Relaxed structures from a DFT study of a free-standing 3.11 nm thick (111) film of NiSi2 (Fm-3m); 30 atomic layers, both faces Si-terminated and cut 0.78 Å above the next Ni layer

They can include metastable forms, forms that only their symmetry keeps from distorting, and reference structures, such as a clean host or a free molecule. Many lattices were held, and may come from another functional.

A film (10 Ni and 20 Si atoms), relaxed in PBEsol:
30
Lattice="3.8064 0 0 1.9032 3.2965 0 0 0 44.5" pbc="T T F"
Si 3.806 2.198 7.575
Ni 1.903 1.099 8.275
Si 0 0 8.993
Si 1.903 1.099 10.573
Ni 0 0 11.349
Si 3.806 2.198 12.139
Si 0 0 13.688
Ni 3.806 2.198 14.475
Si 1.903 1.099 15.256
Si 3.806 2.198 16.805
Ni 1.903 1.099 17.594
Si 0 0 18.367
Si 1.903 1.099 19.921
Ni 0 0 20.699
Si 3.806 2.198 21.472
Si 0 0 23.028
Ni 3.806 2.198 23.801
Si 1.903 1.099 24.579
Si 3.806 2.198 26.133
Ni 1.903 1.099 26.906
Si 0 0 27.695
Si 1.903 1.099 29.244
Ni 0 0 30.025
Si 3.806 2.198 30.812
Si 0 0 32.361
Ni 3.806 2.198 33.151
Si 1.903 1.099 33.927
Si 3.806 2.198 35.507
Ni 1.903 1.099 36.225
Si 0 0 36.925

A film (10 Ni and 20 Si atoms), relaxed in r2SCAN:
30
Lattice="3.8064 0 0 1.9032 3.2965 0 0 0 44.5" pbc="T T F"
Si 3.806 2.198 7.584
Ni 1.903 1.099 8.292
Si 0 0 8.988
Si 1.903 1.099 10.576
Ni 0 0 11.357
Si 3.806 2.198 12.138
Si 0 0 13.686
Ni 3.806 2.198 14.471
Si 1.903 1.099 15.251
Si 3.806 2.198 16.803
Ni 1.903 1.099 17.588
Si 0 0 18.36
Si 1.903 1.099 19.918
Ni 0 0 20.697
Si 3.806 2.198 21.47
Si 0 0 23.03
Ni 3.806 2.198 23.803
Si 1.903 1.099 24.582
Si 3.806 2.198 26.14
Ni 1.903 1.099 26.912
Si 0 0 27.697
Si 1.903 1.099 29.249
Ni 0 0 30.029
Si 3.806 2.198 30.814
Si 0 0 32.362
Ni 3.806 2.198 33.143
Si 1.903 1.099 33.924
Si 3.806 2.198 35.512
Ni 1.903 1.099 36.208
Si 0 0 36.916
